Relaxed structures from a DFT study of the reaction N-SiH2(NEt2)* + NH2 → N-SiH(NEt2)* + NH3 (hydrogen abstraction by a radical; following N-H* + SiH2(NEt2)2 → N-SiH2(NEt2)* + HNEt2; the grafted Si is bonded to one NH of the surface) on β-Si3N4(0001) with 6.0 NH2 and 6.0 NH per nm²

They can include metastable forms, forms that only their symmetry keeps from distorting, and reference structures, such as a clean host or a free molecule. Many lattices were held, and may come from another functional. Learned potentials proposed many of the starting structures, and made any amorphous part.

A slab (4 C, 58 H, 71 N and 46 Si atoms, net moment 1 μB), relaxed in r2SCAN+rVV10 with the first 60 atoms held:
179
Lattice="13.1581 0 0 -6.5791 11.3953 0 0 0 25" pbc="T T F"
H 10.907 0.976 6
H 6.859 1.361 6
H 1.971 1.461 6
H 4.328 4.775 6
H 0.28 5.159 6
H 8.55 5.26 6
H -2.251 8.573 6
H 6.859 8.958 6
H 1.971 9.058 6
H 4.546 1.866 6.36
H -0.657 2.727 6.36
H 9.268 3.005 6.359
H -2.033 5.664 6.36
H 5.922 6.525 6.36
H 2.69 6.803 6.359
H 4.546 9.463 6.36
H -0.657 10.323 6.36
H -3.89 10.602 6.359
N 8.772 0 7.197
Si 10.487 0.212 7.197
Si 7.731 1.378 7.197
Si 1.52 2.207 7.197
N -0.203 2.392 7.197
N 4.609 2.426 7.197
N 8.752 2.779 7.197
N 2.193 3.798 7.197
Si 3.908 4.011 7.197
Si 1.152 5.177 7.197
Si 8.099 6.006 7.197
N -1.97 6.225 7.197
N 6.376 6.19 7.197
N 2.173 6.577 7.197
N -4.386 7.597 7.197
Si -2.672 7.809 7.197
Si 7.731 8.975 7.197
Si 1.52 9.804 7.197
N -0.203 9.989 7.197
N 4.609 10.023 7.197
N -4.406 10.375 7.197
N 4.386 0 8.649
N 10.985 1.02 8.649
N 1.97 1.372 8.649
N 6.782 1.406 8.649
Si 5.059 1.591 8.649
Si -1.152 2.42 8.649
Si 9.251 3.586 8.649
N -2.193 3.798 8.649
N 4.406 4.818 8.649
N 0.203 5.205 8.649
N 8.549 5.171 8.649
Si -1.52 5.39 8.649
Si 5.427 6.218 8.649
Si 2.672 7.384 8.649
N 4.386 7.597 8.649
N -2.173 8.617 8.649
N 1.97 8.969 8.649
N 6.782 9.003 8.649
Si 5.059 9.188 8.649
Si -1.152 10.017 8.649
Si -3.908 11.183 8.649
Si 10.493 0.201 10.102
Si 7.738 1.389 10.102
Si 1.505 2.209 10.102
N -0.22 2.391 10.095
N 4.619 2.414 10.095
N 8.759 2.791 10.093
N 2.192 3.799 10.128
Si 3.913 3.998 10.101
Si 1.158 5.189 10.103
Si 8.085 6.006 10.102
N -1.963 6.211 10.093
N 6.361 6.191 10.094
N 2.181 6.592 10.094
N -4.386 7.597 10.132
Si -2.665 7.797 10.101
Si 7.739 8.988 10.101
Si 1.505 9.803 10.104
N -0.22 9.988 10.094
N 4.618 10.01 10.095
N -4.399 10.39 10.095
N 2.194 11.393 10.133
N 4.383 0.004 11.645
N 10.991 1.002 11.556
N 1.95 1.378 11.556
N 6.798 1.416 11.556
Si 5.079 1.59 11.558
Si -1.161 2.409 11.558
Si 9.245 3.6 11.555
N 10.964 3.797 11.644
N 4.41 4.802 11.551
N 0.214 5.223 11.556
N 8.531 5.174 11.555
Si -1.506 5.383 11.553
Si 5.416 6.203 11.555
Si 2.67 7.4 11.554
N 4.389 7.599 11.648
N -2.17 8.6 11.555
N 1.946 8.971 11.563
N 6.797 9.016 11.556
Si 5.079 9.184 11.552
Si -1.17 10.009 11.551
Si -3.915 11.202 11.557
N -0.155 2.428 12.939
N 4.58 2.461 12.941
N 8.752 2.724 12.937
N -2.026 6.245 12.933
N 6.421 6.211 12.936
N 2.191 6.518 12.94
N -0.166 10.031 12.93
N 4.566 10.056 12.932
N -4.405 10.322 12.939
Si 10.477 0.234 13.02
Si 7.722 1.364 13.023
Si 1.541 2.215 13.019
Si 3.902 4.026 13.018
Si 1.144 5.16 13.019
Si 8.114 6.004 13.019
Si -2.687 7.819 13.014
Si 7.723 8.96 13.02
Si 1.524 9.816 13.02
N 2.198 3.802 13.162
N 8.768 7.595 13.185
N 2.196 11.392 13.187
H 4.177 1.831 13.635
H 9.508 2.678 13.622
H -0.485 3.111 13.624
H -2.442 5.612 13.617
H 2.979 6.411 13.584
H 6.07 6.873 13.629
H 4.226 9.414 13.642
H -3.653 10.288 13.629
H -0.505 10.721 13.602
H 1.803 7.923 14.298
N 10.912 1.148 14.418
N 6.739 1.275 14.434
N 2.109 1.392 14.428
N 4.31 4.937 14.423
N 0.16 5.107 14.436
N 8.675 5.172 14.426
N -2.224 8.711 14.421
N 1.948 8.925 14.441
N 6.719 8.896 14.43
H 11.891 1.374 14.54
H -0.526 5.848 14.516
H -1.229 8.878 14.516
H 1.783 0.448 14.583
H 6.094 2.026 14.635
H 8.366 4.219 14.56
H 5.277 5.12 14.642
H 6.093 9.675 14.587
H 3.734 4.771 15.238
H 10.5 0.803 15.275
H 7.23 0.944 15.257
H 2.062 1.947 15.273
H 0.726 5.054 15.279
H 8.62 5.707 15.282
H -2.61 8.342 15.281
H 7.224 8.664 15.277
H -0.376 10.229 15.803
Si 2.49 9.379 15.982
H 3.818 10.053 16.015
H 2.658 8.086 16.735
C 0.003 10.257 16.827
N 1.448 10.492 16.792
H 8.873 1.737 16.928
N 2.312 5.704 17
H -0.044 8.097 17.026
H 3.264 5.955 17.292
H -0.478 11.125 17.294
H -1.493 8.911 17.636
C -0.403 8.982 17.561
H 7.281 1.599 17.683
C 8.34 1.35 17.801
H 1.737 6.085 17.761
C 1.966 11.24 17.935
H 3.039 11.036 18.034
H 0.008 8.957 18.575
H 8.707 1.873 18.689
H 1.503 10.883 18.869

A slab (4 C, 58 H, 71 N and 46 Si atoms, net moment 1 μB), relaxed in r2SCAN+rVV10 with the first 60 atoms held:
179
Lattice="13.1581 0 0 -6.5791 11.3953 0 0 0 25" pbc="T T F"
H 10.907 0.976 6
H 6.859 1.361 6
H 1.971 1.461 6
H 4.328 4.775 6
H 0.28 5.159 6
H 8.55 5.26 6
H -2.251 8.573 6
H 6.859 8.958 6
H 1.971 9.058 6
H 4.546 1.866 6.36
H -0.657 2.727 6.36
H 9.268 3.005 6.359
H -2.033 5.664 6.36
H 5.922 6.525 6.36
H 2.69 6.803 6.359
H 4.546 9.463 6.36
H -0.657 10.323 6.36
H -3.89 10.602 6.359
N 8.772 0 7.197
Si 10.487 0.212 7.197
Si 7.731 1.378 7.197
Si 1.52 2.207 7.197
N -0.203 2.392 7.197
N 4.609 2.426 7.197
N 8.752 2.779 7.197
N 2.193 3.798 7.197
Si 3.908 4.011 7.197
Si 1.152 5.177 7.197
Si 8.099 6.006 7.197
N -1.97 6.225 7.197
N 6.376 6.19 7.197
N 2.173 6.577 7.197
N -4.386 7.597 7.197
Si -2.672 7.809 7.197
Si 7.731 8.975 7.197
Si 1.52 9.804 7.197
N -0.203 9.989 7.197
N 4.609 10.023 7.197
N -4.406 10.375 7.197
N 4.386 0 8.649
N 10.985 1.02 8.649
N 1.97 1.372 8.649
N 6.782 1.406 8.649
Si 5.059 1.591 8.649
Si -1.152 2.42 8.649
Si 9.251 3.586 8.649
N -2.193 3.798 8.649
N 4.406 4.818 8.649
N 0.203 5.205 8.649
N 8.549 5.171 8.649
Si -1.52 5.39 8.649
Si 5.427 6.218 8.649
Si 2.672 7.384 8.649
N 4.386 7.597 8.649
N -2.173 8.617 8.649
N 1.97 8.969 8.649
N 6.782 9.003 8.649
Si 5.059 9.188 8.649
Si -1.152 10.017 8.649
Si -3.908 11.183 8.649
Si 10.493 0.201 10.102
Si 7.738 1.389 10.102
Si 1.506 2.208 10.102
N -0.219 2.391 10.095
N 4.619 2.414 10.096
N 8.76 2.791 10.095
N 2.192 3.799 10.13
Si 3.914 3.999 10.102
Si 1.158 5.189 10.102
Si 8.085 6.006 10.102
N -1.963 6.212 10.094
N 6.361 6.191 10.095
N 2.181 6.591 10.094
N -4.385 7.597 10.134
Si -2.665 7.797 10.101
Si 7.74 8.987 10.101
Si 1.504 9.803 10.103
N -0.22 9.989 10.094
N 4.617 10.01 10.095
N -4.399 10.39 10.096
N 2.193 11.393 10.135
N 4.384 0.005 11.648
N 10.991 1.001 11.556
N 1.951 1.377 11.556
N 6.798 1.418 11.557
Si 5.079 1.591 11.559
Si -1.161 2.408 11.556
Si 9.247 3.601 11.556
N -2.193 3.797 11.646
N 4.411 4.801 11.554
N 0.214 5.224 11.556
N 8.532 5.174 11.557
Si -1.506 5.384 11.555
Si 5.417 6.203 11.556
Si 2.67 7.4 11.553
N 4.388 7.598 11.65
N -2.168 8.6 11.557
N 1.944 8.969 11.562
N 6.797 9.016 11.557
Si 5.079 9.183 11.552
Si -1.169 10.01 11.552
Si -3.914 11.201 11.557
N -0.155 2.425 12.937
N 4.579 2.459 12.943
N 8.757 2.725 12.939
N -2.023 6.246 12.936
N 6.423 6.216 12.937
N 2.192 6.515 12.939
N -0.164 10.035 12.932
N 4.568 10.054 12.933
N -4.405 10.324 12.941
Si 10.48 0.232 13.021
Si 7.725 1.367 13.023
Si 1.54 2.212 13.019
Si 3.901 4.025 13.023
Si 1.144 5.157 13.016
Si 8.116 6.005 13.02
Si -2.685 7.82 13.016
Si 7.725 8.961 13.02
Si 1.526 9.82 13.018
N 8.776 -0.001 13.187
N 2.196 3.8 13.167
N 8.77 7.596 13.187
H 4.173 1.827 13.634
H 9.515 2.676 13.622
H -0.492 3.105 13.62
H -2.449 5.612 13.615
H 2.992 6.393 13.568
H 6.079 6.889 13.623
H 4.229 9.412 13.643
H -3.649 10.285 13.626
H -0.502 10.731 13.599
H 1.829 7.913 14.249
N 10.923 1.141 14.422
N 6.739 1.285 14.434
N 2.104 1.389 14.43
N 4.31 4.941 14.417
N 0.156 5.099 14.431
N 8.678 5.174 14.428
N -2.223 8.713 14.424
N 1.959 8.913 14.429
N 6.723 8.896 14.433
H 11.906 1.358 14.528
H -0.522 5.843 14.536
H -1.23 8.89 14.515
H 1.783 0.442 14.581
H 6.092 2.04 14.615
H 8.373 4.218 14.558
H 5.276 5.149 14.62
H 6.097 9.676 14.589
H 3.734 4.812 15.241
H 10.537 0.76 15.278
H 7.245 0.999 15.264
H 2.043 1.944 15.275
H 0.711 4.979 15.273
H 8.609 5.708 15.284
H -2.607 8.34 15.283
H 7.237 8.674 15.277
H -0.322 10.261 15.782
Si 2.522 9.335 15.978
H 3.852 10.029 15.996
H 2.504 6.579 16.744
C 0.037 10.28 16.814
N 1.489 10.452 16.806
H 8.997 1.65 16.901
N 2.461 5.597 17.031
H -0.103 8.131 17.021
H -0.414 11.171 17.267
C -0.437 9.031 17.548
H 3.278 5.454 17.619
H -1.53 9.01 17.603
H 7.411 1.595 17.685
H 1.66 5.524 17.651
C 8.46 1.301 17.789
C 2.025 11.188 17.947
H 3.087 10.938 18.057
H -0.043 8.994 18.568
H 8.866 1.821 18.662
H 1.536 10.86 18.877

A slab (4 C, 55 H, 70 N and 46 Si atoms, net moment 1 μB), relaxed in r2SCAN+rVV10 with the first 60 atoms held:
175
Lattice="13.1581 0 0 -6.5791 11.3953 0 0 0 25" pbc="T T F"
H 10.907 0.976 6
H 6.859 1.361 6
H 1.971 1.461 6
H 4.328 4.775 6
H 0.28 5.159 6
H 8.55 5.26 6
H -2.251 8.573 6
H 6.859 8.958 6
H 1.971 9.058 6
H 4.546 1.866 6.36
H -0.657 2.727 6.36
H 9.268 3.005 6.359
H -2.033 5.664 6.36
H 5.922 6.525 6.36
H 2.69 6.803 6.359
H 4.546 9.463 6.36
H -0.657 10.323 6.36
H -3.89 10.602 6.359
N 8.772 0 7.197
Si 10.487 0.212 7.197
Si 7.731 1.378 7.197
Si 1.52 2.207 7.197
N -0.203 2.392 7.197
N 4.609 2.426 7.197
N 8.752 2.779 7.197
N 2.193 3.798 7.197
Si 3.908 4.011 7.197
Si 1.152 5.177 7.197
Si 8.099 6.006 7.197
N -1.97 6.225 7.197
N 6.376 6.19 7.197
N 2.173 6.577 7.197
N -4.386 7.597 7.197
Si -2.672 7.809 7.197
Si 7.731 8.975 7.197
Si 1.52 9.804 7.197
N -0.203 9.989 7.197
N 4.609 10.023 7.197
N -4.406 10.375 7.197
N 4.386 0 8.649
N 10.985 1.02 8.649
N 1.97 1.372 8.649
N 6.782 1.406 8.649
Si 5.059 1.591 8.649
Si -1.152 2.42 8.649
Si 9.251 3.586 8.649
N -2.193 3.798 8.649
N 4.406 4.818 8.649
N 0.203 5.205 8.649
N 8.549 5.171 8.649
Si -1.52 5.39 8.649
Si 5.427 6.218 8.649
Si 2.672 7.384 8.649
N 4.386 7.597 8.649
N -2.173 8.617 8.649
N 1.97 8.969 8.649
N 6.782 9.003 8.649
Si 5.059 9.188 8.649
Si -1.152 10.017 8.649
Si -3.908 11.183 8.649
Si 10.492 0.2 10.101
Si 7.739 1.389 10.102
Si 1.506 2.208 10.102
N -0.219 2.391 10.094
N 4.618 2.413 10.095
N 8.76 2.791 10.093
N 2.193 3.799 10.132
Si 3.914 3.998 10.102
Si 1.159 5.189 10.102
Si 8.085 6.006 10.102
N -1.962 6.212 10.094
N 6.36 6.19 10.094
N 2.182 6.591 10.095
N -4.386 7.596 10.132
Si -2.665 7.797 10.101
Si 7.739 8.987 10.101
Si 1.505 9.803 10.104
N -0.22 9.988 10.093
N 4.617 10.01 10.095
N -4.399 10.39 10.095
N 2.193 11.393 10.133
N 4.384 0.003 11.643
N 10.991 1.001 11.555
N 1.951 1.376 11.556
N 6.798 1.418 11.556
Si 5.079 1.588 11.557
Si -1.163 2.408 11.555
Si 9.246 3.6 11.555
N -2.193 3.797 11.644
N 4.411 4.8 11.556
N 0.215 5.221 11.556
N 8.53 5.173 11.556
Si -1.506 5.383 11.554
Si 5.417 6.204 11.555
Si 2.669 7.401 11.554
N 4.387 7.598 11.648
N -2.169 8.6 11.555
N 1.944 8.969 11.564
N 6.796 9.016 11.556
Si 5.078 9.184 11.553
Si -1.167 10.008 11.551
Si -3.913 11.2 11.556
N -0.155 2.426 12.935
N 4.573 2.453 12.94
N 8.755 2.724 12.937
N -2.023 6.246 12.934
N 6.421 6.218 12.937
N 2.192 6.511 12.939
N -0.164 10.033 12.931
N 4.565 10.054 12.932
N -4.403 10.321 12.938
Si 10.477 0.232 13.02
Si 7.724 1.364 13.023
Si 1.538 2.208 13.02
Si 3.902 4.021 13.019
Si 1.145 5.156 13.017
Si 8.115 6.004 13.019
Si -2.686 7.82 13.014
Si 7.723 8.961 13.02
Si 1.526 9.816 13.025
N 2.197 3.797 13.182
N 8.769 7.596 13.183
N 2.196 11.393 13.183
H 4.172 1.82 13.633
H 9.511 2.675 13.622
H -0.495 3.105 13.618
H -2.445 5.613 13.615
H 2.98 6.409 13.584
H 6.081 6.898 13.618
H 4.218 9.414 13.641
H -3.646 10.278 13.622
H -0.505 10.722 13.603
H 1.806 7.921 14.281
N 10.917 1.145 14.419
N 6.739 1.281 14.434
N 2.098 1.375 14.426
N 4.333 4.935 14.42
N 0.142 5.1 14.421
N 8.677 5.173 14.425
N -2.226 8.714 14.421
N 1.956 8.919 14.44
N 6.72 8.892 14.427
H 11.9 1.354 14.532
H -0.531 5.846 14.535
H -1.234 8.887 14.521
H 1.783 0.423 14.557
H 6.1 2.038 14.627
H 8.373 4.217 14.557
H 5.31 5.148 14.569
H 6.08 9.659 14.589
H 10.524 0.763 15.272
H 7.236 0.968 15.26
H 2.029 1.909 15.282
H 3.873 4.657 15.276
H 0.641 4.919 15.283
H 8.615 5.705 15.283
H -2.62 8.356 15.282
H 7.21 8.642 15.276
H -0.342 10.226 15.79
Si 2.509 9.335 16.002
H 3.826 10.055 16.003
C 0.011 10.275 16.823
N 1.462 10.455 16.816
H 8.988 1.645 16.933
H -0.103 8.13 17.099
H -0.447 11.176 17.25
H -1.55 9.008 17.635
C -0.458 9.043 17.589
H 7.395 1.599 17.699
C 8.44 1.297 17.814
C 1.992 11.182 17.967
H 3.051 10.924 18.088
H -0.076 9.042 18.614
H 8.839 1.813 18.692
H 1.492 10.854 18.89
